Relaxed structures from a DFT study of Si3H8 adsorbed on Ru/Si-terminated CsCl-type RuSi(110) precovered with 1.2 dmbd per nm²

They can include metastable forms and reference structures, such as a clean host or a free molecule. Learned potentials proposed many of the starting structures, and made any amorphous part.

A slab (C12H28Ru56Si59), relaxed in rev-vdW-DF2 with the first 56 atoms held:
155
Lattice="14.3579 0 0 -4.786 11.8446 0 0 0 22.5" pbc="T T F"
Si 3.59 0 6
Si 10.768 0 6
Ru 1.196 0.846 6
Ru 8.375 0.846 6
Si 5.982 1.692 6
Si 13.161 1.692 6
Ru 3.59 2.538 6
Ru 10.768 2.538 6
Si 1.196 3.384 6
Si 8.375 3.384 6
Ru -1.196 4.23 6
Ru 5.982 4.23 6
Si 3.59 5.076 6
Si 10.768 5.076 6
Ru 1.196 5.922 6
Ru 8.375 5.922 6
Si -1.196 6.768 6
Si 5.982 6.768 6
Ru 3.59 7.614 6
Ru 10.768 7.614 6
Si 1.197 8.46 6
Si 8.375 8.46 6
Ru -1.196 9.306 6
Ru 5.982 9.306 6
Si -3.59 10.152 6
Si 3.59 10.152 6
Ru 1.197 10.999 6
Ru 8.375 10.999 6
Si 0 0 8.072
Si 7.179 0 8.072
Ru 4.786 0.846 8.072
Ru 11.965 0.846 8.072
Si 2.393 1.692 8.072
Si 9.572 1.692 8.072
Ru 0 2.538 8.072
Ru 7.179 2.538 8.072
Si 4.786 3.384 8.072
Si 11.965 3.384 8.072
Ru 2.393 4.23 8.072
Ru 9.572 4.23 8.072
Si 0 5.076 8.072
Si 7.179 5.076 8.072
Ru -2.393 5.922 8.072
Ru 4.786 5.922 8.072
Si 2.393 6.768 8.072
Si 9.572 6.768 8.072
Ru 0 7.614 8.072
Ru 7.179 7.614 8.072
Si -2.393 8.46 8.072
Si 4.786 8.46 8.072
Ru 2.393 9.306 8.072
Ru 9.572 9.306 8.072
Si 0 10.152 8.072
Si 7.179 10.152 8.072
Ru -2.393 10.999 8.072
Ru 4.786 10.999 8.072
Ru 1.16 0.889 10.114
Ru 3.56 2.598 10.121
Ru 10.738 2.592 10.138
Ru 6.013 4.181 10.129
Ru 8.403 5.885 10.13
Si 5.983 6.768 10.146
Ru 3.541 7.649 10.124
Ru 10.798 7.572 10.146
Ru -1.16 9.265 10.119
Ru 5.936 9.354 10.115
Ru 1.236 10.956 10.122
Ru 8.368 10.996 10.082
Si -1.193 11.834 10.146
Ru 8.39 0.849 10.158
Si 5.959 1.685 10.161
Si 13.163 1.676 10.183
Si 8.365 3.385 10.167
Ru -1.198 4.216 10.167
Si 3.595 5.074 10.21
Si 10.767 5.082 10.152
Ru 1.201 5.908 10.169
Si -1.188 6.772 10.16
Si 1.206 8.472 10.216
Si 8.37 8.473 10.168
Si 3.585 10.15 10.25
Si -3.599 10.16 10.166
Si 5.99 11.836 10.182
Si 1.202 3.381 10.25
Si 7.144 0.028 12.148
Ru 4.776 0.834 12.075
Ru 11.966 0.84 12.114
Ru 4.806 5.949 12.098
Ru 7.16 7.643 12.085
Ru 9.559 9.325 12.116
Ru -2.391 11.013 12.084
Si 2.429 1.64 12.159
Si 9.624 1.666 12.198
Si 11.983 3.333 12.22
Si 4.815 3.4 12.22
Si 0.004 5.044 12.164
Si 7.15 5.164 12.249
Si 2.416 6.773 12.214
Si 9.512 6.827 12.235
Si 4.811 8.421 12.177
Si -2.441 8.534 12.196
Si 7.187 10.15 12.247
Si 9.58 11.819 12.245
Ru 0.026 2.505 12.332
Ru 7.224 2.544 12.288
Ru 2.392 4.195 12.35
Ru 9.556 4.263 12.337
Ru 11.975 5.876 12.338
Ru -0.039 7.589 12.267
Ru 2.391 9.322 12.341
Si -0.043 10.168 12.278
Ru 4.781 10.972 12.332
H 7.029 2.407 13.984
H 0.119 7.606 13.989
Si 8.36 3.502 14.297
Si 10.739 5.093 14.283
Si -1.405 6.889 14.293
C -0.359 2.966 14.498
C 2.075 4.707 14.51
C 1.995 9.945 14.483
C 4.529 10.166 14.548
C 4.479 11.58 14.472
H 8.327 0.271 14.629
C 0.946 2.419 14.555
C 2.17 3.295 14.555
C 3.271 9.343 14.571
H 1.875 11.025 14.594
H -0.525 4.029 14.669
H 1.125 5.21 14.693
H 10.138 0.278 14.843
H 1.902 0.445 14.792
H 3.731 1.751 14.768
H 6.027 8.569 14.829
H 13.189 2.337 14.874
H 2.943 5.256 14.878
H 4.132 7.34 14.853
H 1.15 9.378 14.879
H -2.073 8.003 15.046
H 0.156 0.485 15.11
H 4.258 3.419 15.098
H 7.574 4.463 15.142
H 6.616 10.22 15.108
C 1.089 1.059 15.206
C 3.417 2.717 15.194
H 11.385 4.125 15.233
H 10.075 6.097 15.189
H 2.384 7.484 15.193
C 5.745 9.559 15.218
H 9.02 2.578 15.276
C 3.351 7.999 15.262
H -0.8 6.04 15.379
H 1.29 1.204 16.282
H 3.226 2.562 16.271
H 3.572 8.156 16.333
H 5.538 9.449 16.298

A slab (C12H28Ru56Si59), relaxed in rev-vdW-DF2 with the first 56 atoms held:
155
Lattice="14.3579 0 0 -4.786 11.8446 0 0 0 22.5" pbc="T T F"
Si 3.59 0 6
Si 10.768 0 6
Ru 1.196 0.846 6
Ru 8.375 0.846 6
Si 5.982 1.692 6
Si 13.161 1.692 6
Ru 3.59 2.538 6
Ru 10.768 2.538 6
Si 1.196 3.384 6
Si 8.375 3.384 6
Ru -1.196 4.23 6
Ru 5.982 4.23 6
Si 3.59 5.076 6
Si 10.768 5.076 6
Ru 1.196 5.922 6
Ru 8.375 5.922 6
Si -1.196 6.768 6
Si 5.982 6.768 6
Ru 3.59 7.614 6
Ru 10.768 7.614 6
Si 1.197 8.46 6
Si 8.375 8.46 6
Ru -1.196 9.306 6
Ru 5.982 9.306 6
Si -3.59 10.152 6
Si 3.59 10.152 6
Ru 1.197 10.999 6
Ru 8.375 10.999 6
Si 0 0 8.072
Si 7.179 0 8.072
Ru 4.786 0.846 8.072
Ru 11.965 0.846 8.072
Si 2.393 1.692 8.072
Si 9.572 1.692 8.072
Ru 0 2.538 8.072
Ru 7.179 2.538 8.072
Si 4.786 3.384 8.072
Si 11.965 3.384 8.072
Ru 2.393 4.23 8.072
Ru 9.572 4.23 8.072
Si 0 5.076 8.072
Si 7.179 5.076 8.072
Ru -2.393 5.922 8.072
Ru 4.786 5.922 8.072
Si 2.393 6.768 8.072
Si 9.572 6.768 8.072
Ru 0 7.614 8.072
Ru 7.179 7.614 8.072
Si -2.393 8.46 8.072
Si 4.786 8.46 8.072
Ru 2.393 9.306 8.072
Ru 9.572 9.306 8.072
Si 0 10.152 8.072
Si 7.179 10.152 8.072
Ru -2.393 10.999 8.072
Ru 4.786 10.999 8.072
Ru 8.412 0.798 10.127
Ru 1.169 0.873 10.135
Ru 10.803 2.507 10.125
Ru 3.562 2.572 10.133
Ru -1.158 4.186 10.139
Ru 5.942 4.266 10.125
Si 10.762 5.081 10.148
Ru 8.334 5.974 10.114
Ru 3.617 7.572 10.133
Ru 10.764 7.614 10.077
Ru -1.163 9.257 10.123
Si 3.566 10.149 10.145
Ru 1.191 11.009 10.078
Ru 8.34 11.046 10.137
Si 3.599 -0.001 10.182
Si 10.764 0.001 10.166
Si 5.98 1.689 10.171
Si 13.164 1.693 10.155
Si 1.206 3.387 10.162
Si 8.372 3.382 10.164
Si 3.603 5.079 10.216
Ru 1.191 5.939 10.161
Si -1.201 6.776 10.217
Si 5.978 6.765 10.249
Si 1.2 8.467 10.196
Si 8.388 8.453 10.2
Ru 5.987 9.3 10.156
Si -3.586 10.148 10.155
Ru 4.811 0.847 12.127
Ru 7.165 2.528 12.096
Ru 9.566 4.272 12.086
Si 7.207 5.023 12.148
Ru 11.919 5.905 12.107
Ru 2.418 9.335 12.099
Ru 9.604 9.319 12.108
Ru -2.378 10.948 12.11
Si 2.434 1.602 12.215
Si 9.534 1.784 12.209
Si -0.072 5.092 12.191
Si 2.39 6.774 12.211
Si -2.401 8.437 12.219
Si 4.777 8.489 12.165
Si 7.251 10.133 12.189
Si 0.008 10.175 12.187
Si 7.201 0.028 12.278
Ru 11.944 0.891 12.328
Ru 0.015 2.492 12.337
Si 4.776 3.358 12.264
Si 11.909 3.431 12.281
Ru 2.342 4.217 12.256
Ru 4.788 5.926 12.341
Si 9.576 6.786 12.254
Ru 0.01 7.622 12.314
Ru 7.17 7.592 12.338
Ru 4.832 10.996 12.279
Si -4.728 11.79 12.277
H 2.463 4.292 13.985
H 4.615 10.882 13.969
Si 10.753 0.124 14.283
Si 13.16 1.66 14.281
Si 1.148 3.273 14.311
C 4.397 6.513 14.494
C 6.873 8.156 14.487
C 5.674 5.909 14.566
C 6.928 6.742 14.552
C 0.068 7.208 14.642
H 4.283 7.591 14.628
H 5.935 8.689 14.653
H 6.561 3.911 14.842
H 8.439 5.152 14.803
H -0.761 6.515 14.781
H 1.054 6.769 14.806
H -2.729 7.445 14.754
H 2.011 8.964 14.798
H 3.557 5.934 14.886
H 7.747 8.7 14.852
H 1.027 10.441 14.928
C -0.109 8.561 14.962
H 9.966 1.085 15.125
H 4.813 4.011 15.144
H 9.014 6.803 15.11
H -0.88 11.188 15.127
H 13.841 0.666 15.184
H 1.922 2.326 15.183
H 12.502 2.636 15.219
C 5.764 4.555 15.24
C 8.149 6.133 15.209
H 0.487 4.226 15.263
C -1.426 9.107 15.286
C 1.108 9.397 15.261
C -1.657 10.447 15.31
H 6.613 11.035 15.264
C -2.548 8.151 15.585
H -2.645 10.839 15.562
H -3.484 8.699 15.762
H 5.959 4.704 16.317
H 7.944 6.001 16.286
H 1.253 9.419 16.356
H -2.318 7.542 16.475

A slab (C12H28Ru56Si59), relaxed in rev-vdW-DF2 with the first 56 atoms held:
155
Lattice="14.3579 0 0 -4.786 11.8446 0 0 0 30" pbc="T T F"
Si 3.59 0 6
Si 10.768 0 6
Ru 1.196 0.846 6
Ru 8.375 0.846 6
Si 5.982 1.692 6
Si 13.161 1.692 6
Ru 3.59 2.538 6
Ru 10.768 2.538 6
Si 1.196 3.384 6
Si 8.375 3.384 6
Ru -1.196 4.23 6
Ru 5.982 4.23 6
Si 3.59 5.076 6
Si 10.768 5.076 6
Ru 1.196 5.922 6
Ru 8.375 5.922 6
Si -1.196 6.768 6
Si 5.982 6.768 6
Ru 3.59 7.614 6
Ru 10.768 7.614 6
Si 1.197 8.46 6
Si 8.375 8.46 6
Ru -1.196 9.306 6
Ru 5.982 9.306 6
Si -3.59 10.152 6
Si 3.59 10.152 6
Ru 1.197 10.999 6
Ru 8.375 10.999 6
Si 0 0 8.072
Si 7.179 0 8.072
Ru 4.786 0.846 8.072
Ru 11.965 0.846 8.072
Si 2.393 1.692 8.072
Si 9.572 1.692 8.072
Ru 0 2.538 8.072
Ru 7.179 2.538 8.072
Si 4.786 3.384 8.072
Si 11.965 3.384 8.072
Ru 2.393 4.23 8.072
Ru 9.572 4.23 8.072
Si 0 5.076 8.072
Si 7.179 5.076 8.072
Ru -2.393 5.922 8.072
Ru 4.786 5.922 8.072
Si 2.393 6.768 8.072
Si 9.572 6.768 8.072
Ru 0 7.614 8.072
Ru 7.179 7.614 8.072
Si -2.393 8.46 8.072
Si 4.786 8.46 8.072
Ru 2.393 9.306 8.072
Ru 9.572 9.306 8.072
Si 0 10.152 8.072
Si 7.179 10.152 8.072
Ru -2.393 10.999 8.072
Ru 4.786 10.999 8.072
Ru 1.171 0.846 10.076
Ru 8.349 0.846 10.076
Ru 3.591 2.539 10.063
Ru 10.77 2.539 10.064
Ru -1.172 4.238 10.081
Ru 6.007 4.237 10.081
Ru 1.175 5.974 10.124
Ru 8.354 5.975 10.124
Ru 3.567 7.668 10.131
Ru 10.746 7.668 10.13
Ru -1.175 9.255 10.141
Ru 6.004 9.255 10.141
Ru 1.217 10.941 10.132
Ru 8.397 10.941 10.132
Si 3.579 0.018 10.163
Si 10.758 0.019 10.162
Si 5.979 1.709 10.183
Si 13.158 1.709 10.182
Si 1.2 3.37 10.181
Si 8.379 3.37 10.181
Si 3.599 5.06 10.158
Si 10.778 5.06 10.158
Si -1.194 6.758 10.215
Si 5.985 6.758 10.215
Si -3.587 10.159 10.215
Si 3.591 10.159 10.216
Si 1.197 8.462 10.275
Si 8.376 8.462 10.274
Ru 4.783 0.857 12.1
Ru 11.963 0.857 12.1
Ru -0.002 2.544 12.13
Ru 7.177 2.544 12.13
Ru 2.402 4.212 12.099
Ru 9.58 4.213 12.099
Ru 4.76 5.887 12.11
Ru 11.939 5.887 12.11
Ru -2.377 11.05 12.112
Ru 4.802 11.05 12.112
Si 0.007 0.027 12.222
Si 7.185 0.027 12.223
Si -0.011 5.053 12.238
Si 7.168 5.054 12.238
Si 2.414 6.706 12.17
Si 9.594 6.706 12.171
Si -2.4 8.466 12.21
Si 4.779 8.467 12.21
Si -0.025 10.206 12.197
Si 7.153 10.206 12.195
Si 2.414 1.715 12.35
Si 4.772 3.363 12.35
Si 11.951 3.363 12.35
Si 9.594 1.715 12.35
Ru 0.021 7.605 12.351
Ru 7.198 7.606 12.351
Ru 2.383 9.295 12.356
Ru 9.562 9.292 12.356
C -0.394 8.08 14.501
C 6.779 8.084 14.5
C 1.98 9.903 14.488
C 9.154 9.906 14.484
C 0.929 7.582 14.569
C 8.102 7.585 14.568
C 2.118 8.496 14.571
C 9.292 8.499 14.569
H 1.008 10.384 14.613
H 8.181 10.387 14.606
H -0.604 9.141 14.655
H 6.57 9.145 14.653
H 1.958 5.646 14.829
H 9.127 5.647 14.83
H 3.74 7.03 14.813
H 10.906 7.028 14.833
H -1.175 7.415 14.873
H 5.999 7.419 14.873
H 2.812 10.504 14.866
H 9.984 10.508 14.862
H 0.205 5.618 15.113
H 7.375 5.624 15.114
C 1.113 6.228 15.225
C 8.284 6.231 15.225
C 3.365 7.97 15.247
H -3.02 8.724 15.187
H 4.162 8.723 15.196
C 10.537 7.977 15.253
H 1.288 6.38 16.305
H 8.459 6.383 16.306
H 3.146 7.778 16.312
H 10.32 7.805 16.323
H 1.332 8.801 17.746
H 5.099 7.484 18.115
H 2.048 10.867 18.791
Si 1.519 9.496 19.057
H 5.645 9.61 19.137
Si 5.159 8.224 19.412
H 0.187 9.614 19.721
H 6.143 7.54 20.303
Si 3.032 8.305 20.399
H 2.525 6.913 20.612
H 3.133 8.968 21.736

A slab (C12H28Ru56Si59), relaxed in rev-vdW-DF2 with the first 56 atoms held:
155
Lattice="14.3579 0 0 -4.786 11.8446 0 0 0 30" pbc="T T F"
Si 3.59 0 6
Si 10.768 0 6
Ru 1.196 0.846 6
Ru 8.375 0.846 6
Si 5.982 1.692 6
Si 13.161 1.692 6
Ru 3.59 2.538 6
Ru 10.768 2.538 6
Si 1.196 3.384 6
Si 8.375 3.384 6
Ru -1.196 4.23 6
Ru 5.982 4.23 6
Si 3.59 5.076 6
Si 10.768 5.076 6
Ru 1.196 5.922 6
Ru 8.375 5.922 6
Si -1.196 6.768 6
Si 5.982 6.768 6
Ru 3.59 7.614 6
Ru 10.768 7.614 6
Si 1.197 8.46 6
Si 8.375 8.46 6
Ru -1.196 9.306 6
Ru 5.982 9.306 6
Si -3.59 10.152 6
Si 3.59 10.152 6
Ru 1.197 10.999 6
Ru 8.375 10.999 6
Si 0 0 8.072
Si 7.179 0 8.072
Ru 4.786 0.846 8.072
Ru 11.965 0.846 8.072
Si 2.393 1.692 8.072
Si 9.572 1.692 8.072
Ru 0 2.538 8.072
Ru 7.179 2.538 8.072
Si 4.786 3.384 8.072
Si 11.965 3.384 8.072
Ru 2.393 4.23 8.072
Ru 9.572 4.23 8.072
Si 0 5.076 8.072
Si 7.179 5.076 8.072
Ru -2.393 5.922 8.072
Ru 4.786 5.922 8.072
Si 2.393 6.768 8.072
Si 9.572 6.768 8.072
Ru 0 7.614 8.072
Ru 7.179 7.614 8.072
Si -2.393 8.46 8.072
Si 4.786 8.46 8.072
Ru 2.393 9.306 8.072
Ru 9.572 9.306 8.072
Si 0 10.152 8.072
Si 7.179 10.152 8.072
Ru -2.393 10.999 8.072
Ru 4.786 10.999 8.072
Ru 1.169 0.846 10.075
Ru 8.347 0.846 10.075
Ru 3.591 2.538 10.062
Ru 10.77 2.539 10.062
Ru -1.171 4.238 10.079
Ru 6.008 4.238 10.079
Ru 1.174 5.977 10.124
Ru 8.354 5.977 10.124
Ru 3.57 7.665 10.127
Ru 10.749 7.665 10.128
Ru -1.177 9.259 10.137
Ru 6.002 9.259 10.137
Ru 1.219 10.938 10.133
Ru 8.398 10.938 10.132
Si 3.578 0.019 10.162
Si 10.756 0.019 10.162
Si 5.978 1.71 10.182
Si 13.157 1.71 10.182
Si 1.2 3.369 10.18
Si 8.378 3.369 10.18
Si 3.6 5.058 10.157
Si 10.779 5.058 10.157
Si -1.194 6.76 10.218
Si 5.985 6.759 10.217
Si -3.587 10.157 10.217
Si 3.591 10.157 10.217
Si 1.198 8.462 10.277
Si 8.377 8.463 10.275
Ru 4.784 0.853 12.098
Ru 11.962 0.854 12.097
Ru -0.003 2.544 12.129
Ru 7.176 2.544 12.13
Ru 2.399 4.214 12.096
Ru 9.578 4.214 12.096
Ru 4.761 5.877 12.109
Ru 11.939 5.877 12.109
Ru -2.379 11.056 12.111
Ru 4.799 11.056 12.111
Si 0.007 0.025 12.218
Si 7.186 0.024 12.219
Si -0.012 5.055 12.234
Si 7.168 5.055 12.235
Si 2.417 6.708 12.167
Si 9.596 6.708 12.168
Si -2.396 8.466 12.21
Si 4.783 8.465 12.209
Si -0.024 10.201 12.196
Si 7.155 10.201 12.194
Ru 0.008 7.616 12.349
Ru 7.189 7.615 12.347
Si 2.42 1.72 12.355
Si 9.598 1.719 12.355
Si 4.767 3.357 12.354
Si 11.946 3.357 12.354
Ru 2.393 9.277 12.357
Ru 9.571 9.28 12.356
C -0.4 8.08 14.507
C 6.783 8.081 14.503
C 1.98 9.897 14.485
C 9.159 9.904 14.482
C 0.921 7.577 14.567
C 8.105 7.582 14.566
C 2.113 8.49 14.569
C 9.296 8.497 14.567
H 1.008 10.381 14.605
H 8.186 10.386 14.603
H -0.605 9.142 14.665
H 6.574 9.141 14.662
H 1.941 5.636 14.807
H 9.133 5.645 14.817
H 3.721 7.013 14.838
H 10.904 7.022 14.846
H -1.183 7.416 14.876
H 6.002 7.415 14.872
H 2.81 10.497 14.867
H 9.988 10.506 14.862
H 0.19 5.614 15.102
H 7.381 5.618 15.105
C 1.102 6.218 15.213
C 8.289 6.226 15.217
H -3.015 8.72 15.184
H 4.159 8.708 15.193
C 3.355 7.963 15.256
C 10.54 7.976 15.256
H 1.284 6.362 16.293
H 8.468 6.374 16.297
H 3.132 7.793 16.325
H 10.322 7.818 16.328
H 0.404 10.296 17.383
H -1.501 8.894 17.937
H 0.744 8.004 18.092
Si -0.09 9.227 18.303
Si 0.035 9.893 20.55
H -0.866 11.066 20.774
H 1.434 10.324 20.859
H 0.321 6.966 21.75
H -1.978 7.724 21.721
Si -0.57 8.14 21.986
H -0.453 8.549 23.417
